Relaxed structures from a DFT study of a stack of amorphous HfO2 on amorphous SiO2 (model 2)

They can include metastable forms and reference structures, such as a clean host or a free molecule. Learned potentials proposed many of the starting structures, and made any amorphous part.

A periodic cell (Hf40O150Si35), relaxed in r2SCAN:
225
Lattice="11 0 0 0 11 0 0 0 24.807" pbc="T T T"
O 3.118 1.67 0.004
Hf 7.718 1.77 0.317
O 4.965 9.38 0.434
O 7.25 8.027 0.488
O 2.432 9.892 0.453
Hf 1.402 0.727 0.671
O 0.738 7.681 0.696
O 8.716 3.336 1.041
Hf 6.635 4.507 1.089
O 5.317 6.163 1.141
Hf 8.611 9.273 1.299
O 4.529 3.841 1.429
Hf 10.529 4.204 1.474
Hf 4.513 1.861 1.618
O 0.285 2.212 1.626
Hf 3.36 5.545 1.625
O 8.226 0.229 1.723
Hf 5.402 8.029 1.831
O 6.516 2.287 1.997
O 3.371 7.751 1.951
O 1.548 4.492 2.149
Hf 1.548 8.697 2.156
O 0.649 10.657 2.229
O 9.891 8.522 2.507
O 2.741 1.25 2.58
O 7.379 5.279 2.668
O 6.832 9.222 2.833
O 5.108 0.315 2.889
O 10.237 5.486 2.993
Hf 7.061 0.368 3.365
Hf 0.662 1.39 3.527
O 1.149 7.241 3.572
O 3.255 5.657 3.665
O 5.409 7.206 3.906
Hf 1.255 5.163 4.019
Hf 10.11 7.302 4.035
O 2.289 9.634 4.149
Hf 3.61 0.192 4.3
O 0.012 3.2 4.361
Hf 7.179 5.53 4.559
O 7.548 1.785 4.691
O 10.194 0.763 4.761
O 8.24 7.302 4.818
O 7.889 10.145 4.911
O 1.977 1.321 5.038
O 5.502 4.429 5.001
Hf 6.463 8.606 5.004
O 4.456 1.891 5.065
O 4.981 10.004 5.232
O 10.723 8.886 5.263
O 8.119 4.077 5.409
Hf 4.246 6.01 5.41
O 10.975 5.976 5.494
O 2.422 4.533 5.646
Hf 9.442 2.594 5.652
Hf 6.176 2.679 5.962
Hf 1.661 8.966 5.957
O 6.253 6.67 6.135
Hf 9.477 10.364 6.123
Hf 2.905 2.729 6.219
O 3.055 7.497 6.196
O 2.826 10.414 6.838
O 6.05 0.911 7.042
O 6.346 8.931 7.032
O 8.923 1.084 7.094
O 10.021 3.798 7.215
O 4.534 3.144 7.261
Hf 0.08 5.558 7.396
O 8.921 8.946 7.534
O 0.333 10.121 7.463
Hf 4.874 10.26 7.515
O 4.386 5.697 7.632
Hf 7.478 7.36 7.745
O 1.002 7.541 7.734
O 1.836 2.171 7.78
O 7.156 3.265 7.75
O 9.4 6.475 8.044
O 1.846 5.028 8.245
Hf 2.982 6.864 8.331
Hf 1.723 0.195 8.646
Hf 7.308 1.241 8.713
Hf 10.492 8.573 8.743
Hf 5.337 4.16 8.811
O 7.019 5.545 8.792
O 3.95 8.641 8.766
Hf 8.728 4.286 8.927
O 3.64 0.54 9.047
O 6.09 10.588 9.114
Hf 1.512 3.405 9.495
O 10.723 4.599 9.489
O 7.159 8.073 9.512
O 8.84 2.421 9.648
O 5.888 2.36 9.712
O 0.544 1.54 9.763
O 3.524 3.481 9.964
O 1.702 9.577 10.025
O 10.245 10.015 10.174
O 8.049 0.143 10.38
O 2.929 6.761 10.386
O 10.751 7.42 10.409
O 5.187 5.344 10.484
Hf 9.855 0.988 10.836
Hf 4.428 1.377 10.788
O 8.659 5.38 10.775
Hf 3.507 8.723 10.821
Hf 6.569 9.61 10.798
Hf 6.836 6.472 10.932
O 1.491 4.503 11.248
O 4.607 10.362 11.222
O 5.335 7.978 11.267
Hf 10.632 5.43 11.397
Hf 3.475 5.022 11.602
Hf 0.262 8.995 11.721
O 2.691 1.68 11.77
O 7.936 8.084 11.811
O 9.999 3.37 11.934
O 5.95 1.286 12.143
O 0.388 0.389 12.221
O 2.165 9.003 12.62
O 8.648 1.352 12.7
O 0.344 7.054 12.736
O 4.753 3.951 12.76
O 6.528 5.913 12.813
Si 1.648 1.189 12.902
O 7.238 10.147 12.88
O 7.463 3.543 13.041
O 9.816 9.385 13.036
Si 7.114 0.783 13.059
Si 8.942 2.961 13.07
Si 8.311 8.873 13.149
O 2.762 5.998 13.235
Si 6.147 4.473 13.394
O 0.341 4.915 13.736
O 1.164 2.423 13.838
Si 1.303 6.263 13.819
O 2.43 0.216 13.945
Si 2.348 9.632 14.14
O 9.677 3.078 14.513
O 7.939 8.144 14.52
O 6.91 1.084 14.617
Si 0.244 3.509 14.564
O 3.703 8.993 14.707
O 6.1 4.462 15.017
O 1.112 9.328 15.163
O 1.316 6.811 15.351
O 8.353 5.769 15.662
O 5.929 9.9 15.748
Si 8.495 7.39 15.837
Si 6.087 0.49 15.862
O 4.599 1.132 15.98
O 10.012 7.859 16.011
Si 4.627 8.975 16.018
O 0.721 3.869 16.056
Si 0.598 8.081 16.086
Si 7.164 4.768 16.184
O 5.13 7.482 16.309
O 7.72 3.393 16.824
O 2.642 2.476 17.048
O 7.606 7.798 17.136
O 6.912 0.902 17.187
Si 4.087 1.861 17.345
O 3.801 9.507 17.299
Si 1.357 3.356 17.441
O 6.398 5.494 17.411
Si 6.179 7.076 17.48
O 0.916 8.287 17.665
Si 6.845 2.419 17.773
O 5.276 2.881 17.776
O 0.168 2.565 18.231
O 1.891 4.513 18.461
O 3.942 0.807 18.561
Si 3.602 10.248 18.723
O 5.578 7.472 18.892
Si 0.825 9.077 19.097
O 7.437 2.372 19.247
O 2.085 10.064 19.183
O 10.541 10.061 19.244
O 9.595 4.307 19.541
Si 10.584 3.01 19.682
O 4.554 9.652 19.873
Si 2.049 4.402 20.086
O 8.151 10.909 20.127
Si 5.213 8.239 20.248
Si 8.144 1.496 20.39
O 9.732 1.867 20.415
O 0.814 8.097 20.386
O 3.502 3.853 20.526
O 7.836 6.202 20.504
O 9.036 8.458 20.475
Si 9.46 10 20.45
O 0.88 3.384 20.591
Si 9.055 5.173 20.807
O 1.843 5.822 20.778
O 4.259 7.301 21.142
O 6.548 8.509 21.092
Si 7.899 7.654 21.245
O 10.285 6.069 21.287
Si 0.705 6.806 21.355
O 5.947 4.115 21.604
O 7.354 1.888 21.74
Si 4.368 3.945 21.89
O 10.025 10.381 21.914
O 8.55 4.189 21.992
Si 7.19 3.391 22.35
O 4.212 2.47 22.609
O 3.921 5.273 22.729
Si 4.301 6.877 22.709
O 8.236 7.52 22.827
O 0.924 7.092 22.921
O 3.884 10.738 23.201
O 5.785 6.973 23.312
O 3.472 8.071 23.473
Si 9.972 10.824 23.465
Si 4.234 1.254 23.662
O 8.834 0.931 23.776
O 0.396 0.478 23.855
O 6.88 3.241 23.934
Si 7.239 7.007 23.997
Si 3.689 9.474 24.274
Si 0.96 6.486 24.439
O 9.617 9.606 24.483
O 7.649 5.601 24.596
O 5.526 1.199 24.681
O 10.867 5.298 24.708
O 2.413 5.849 24.757

A periodic cell (Hf40O150Si35), relaxed in HSE06:
225
Lattice="11 0 0 0 11 0 0 0 24.807" pbc="T T T"
O 3.125 1.668 -0.001
Hf 7.731 1.775 0.303
O 4.961 9.38 0.435
O 2.435 9.893 0.444
O 7.244 8.032 0.482
Hf 1.412 0.727 0.67
O 0.751 7.68 0.692
O 8.736 3.33 1.029
Hf 6.637 4.502 1.094
O 5.322 6.159 1.158
Hf 8.614 9.274 1.275
O 4.528 3.841 1.429
Hf 10.542 4.203 1.472
Hf 4.525 1.865 1.604
O 0.3 2.21 1.632
Hf 3.364 5.545 1.629
O 8.216 0.223 1.711
Hf 5.404 8.028 1.829
O 6.523 2.309 1.961
O 3.379 7.752 1.953
O 1.554 4.495 2.152
Hf 1.56 8.697 2.15
O 0.663 10.656 2.226
O 9.874 8.52 2.497
O 2.755 1.243 2.573
O 7.384 5.254 2.678
O 6.822 9.222 2.834
O 5.126 0.344 2.897
O 10.251 5.483 2.994
Hf 7.075 0.354 3.368
Hf 0.667 1.386 3.527
O 1.144 7.249 3.563
O 3.25 5.665 3.668
O 5.418 7.198 3.91
Hf 1.253 5.167 4.017
Hf 10.112 7.307 4.026
O 2.298 9.639 4.154
Hf 3.62 0.198 4.295
O 0.01 3.191 4.358
Hf 7.174 5.524 4.562
O 7.544 1.776 4.688
O 10.197 0.763 4.762
O 8.239 7.29 4.804
O 7.896 10.133 4.905
O 1.987 1.322 5.032
O 5.495 4.43 5.005
Hf 6.466 8.599 5.004
O 4.455 1.888 5.079
O 4.985 10.003 5.23
O 10.726 8.89 5.259
O 8.091 4.056 5.422
Hf 4.244 6.005 5.413
O 10.979 5.984 5.488
Hf 9.437 2.59 5.648
O 2.423 4.525 5.636
Hf 6.176 2.678 5.968
Hf 1.664 8.966 5.955
O 6.258 6.671 6.135
Hf 9.48 10.362 6.122
Hf 2.908 2.727 6.221
O 3.045 7.49 6.201
O 2.827 10.406 6.85
O 6.348 8.928 7.031
O 6.051 0.913 7.052
O 8.922 1.083 7.083
O 10.015 3.802 7.206
O 4.537 3.149 7.258
Hf 0.071 5.557 7.389
O 8.931 8.935 7.529
O 0.333 10.12 7.461
Hf 4.88 10.259 7.52
O 4.378 5.697 7.633
O 0.993 7.537 7.736
O 1.841 2.166 7.783
O 7.146 3.263 7.767
Hf 7.477 7.36 7.752
O 9.385 6.455 8.034
O 1.836 5.029 8.237
Hf 2.974 6.861 8.33
Hf 1.724 0.195 8.647
Hf 7.3 1.249 8.722
Hf 10.497 8.58 8.746
Hf 5.329 4.158 8.817
O 7.008 5.546 8.797
O 3.946 8.637 8.764
Hf 8.723 4.29 8.924
O 3.633 0.53 9.063
O 6.091 10.588 9.118
Hf 1.507 3.41 9.491
O 10.718 4.598 9.482
O 7.179 8.074 9.521
O 8.841 2.42 9.642
O 5.874 2.357 9.718
O 0.549 1.543 9.765
O 3.514 3.484 9.971
O 1.697 9.562 10.021
O 10.252 10.022 10.174
O 8.051 0.146 10.379
O 2.933 6.764 10.384
O 10.743 7.428 10.408
O 5.184 5.338 10.49
Hf 9.854 0.99 10.833
Hf 4.426 1.366 10.798
O 8.657 5.386 10.762
Hf 3.51 8.724 10.811
Hf 6.577 9.609 10.802
Hf 6.831 6.473 10.934
O 1.484 4.508 11.238
O 4.615 10.354 11.228
O 5.337 7.978 11.251
Hf 10.626 5.431 11.39
Hf 3.47 5.022 11.602
Hf 0.263 8.993 11.719
O 2.698 1.663 11.788
O 7.919 8.083 11.828
O 9.979 3.394 11.944
O 5.958 1.278 12.139
O 0.385 0.391 12.219
O 2.159 9.006 12.625
O 8.649 1.362 12.701
O 0.343 7.044 12.73
O 4.747 3.96 12.769
O 6.532 5.905 12.809
Si 1.642 1.183 12.907
O 7.251 10.154 12.88
O 9.816 9.376 13.029
Si 7.12 0.787 13.059
Si 8.935 2.969 13.08
O 7.452 3.535 13.067
O 2.754 5.997 13.234
Si 8.312 8.876 13.156
Si 6.139 4.476 13.401
O 0.343 4.91 13.738
O 1.156 2.419 13.832
Si 1.297 6.258 13.817
O 2.405 0.21 13.962
Si 2.333 9.628 14.148
O 9.679 3.078 14.516
O 7.951 8.157 14.532
O 6.901 1.078 14.613
Si 0.245 3.506 14.564
O 3.687 8.998 14.721
O 6.087 4.481 15.022
O 1.096 9.318 15.166
O 1.3 6.81 15.345
O 8.336 5.781 15.673
O 5.914 9.906 15.751
Si 6.082 0.493 15.861
Si 8.488 7.397 15.851
O 4.599 1.139 15.989
O 10.005 7.852 16.041
Si 4.614 8.984 16.026
O 0.73 3.86 16.052
Si 0.59 8.074 16.092
Si 7.148 4.78 16.19
O 5.116 7.493 16.317
O 7.703 3.405 16.823
O 2.647 2.478 17.057
O 7.59 7.804 17.14
O 6.916 0.909 17.177
O 3.798 9.515 17.308
Si 4.088 1.86 17.355
Si 1.362 3.356 17.44
O 6.38 5.504 17.413
Si 6.165 7.084 17.482
O 0.922 8.281 17.666
Si 6.845 2.419 17.769
O 5.277 2.873 17.79
O 0.17 2.572 18.226
O 1.893 4.512 18.458
O 3.932 0.807 18.568
Si 3.599 10.249 18.733
O 5.569 7.476 18.895
Si 0.828 9.067 19.098
O 7.45 2.366 19.235
O 10.545 10.049 19.241
O 2.086 10.053 19.193
O 9.607 4.315 19.543
Si 10.591 3.016 19.677
O 4.556 9.655 19.876
Si 2.051 4.401 20.08
O 8.167 10.913 20.129
Si 5.213 8.244 20.25
Si 8.155 1.499 20.382
O 9.739 1.873 20.405
O 0.813 8.087 20.383
O 3.501 3.852 20.524
O 7.848 6.21 20.499
O 9.04 8.468 20.495
Si 9.473 10.004 20.453
O 0.886 3.38 20.584
Si 9.061 5.178 20.805
O 1.84 5.818 20.77
O 4.261 7.307 21.143
O 6.549 8.507 21.088
Si 7.901 7.656 21.247
O 10.287 6.07 21.295
Si 0.708 6.8 21.355
O 5.943 4.107 21.603
O 7.362 1.894 21.727
Si 4.365 3.944 21.886
O 10.05 10.394 21.907
O 8.545 4.195 21.979
Si 7.192 3.392 22.339
O 4.204 2.472 22.605
O 3.922 5.276 22.718
Si 4.301 6.878 22.706
O 8.223 7.514 22.829
O 0.937 7.081 22.919
O 3.888 10.739 23.198
O 5.779 6.965 23.318
O 3.48 8.076 23.467
Si 9.983 10.83 23.457
Si 4.236 1.255 23.653
O 8.834 0.921 23.763
O 0.396 0.489 23.86
O 6.895 3.243 23.924
Si 7.232 7.002 23.999
Si 3.693 9.476 24.269
Si 0.973 6.484 24.439
O 9.628 9.608 24.469
O 7.646 5.606 24.605
O 5.527 1.205 24.667
O 10.885 5.297 24.711
O 2.425 5.851 24.759
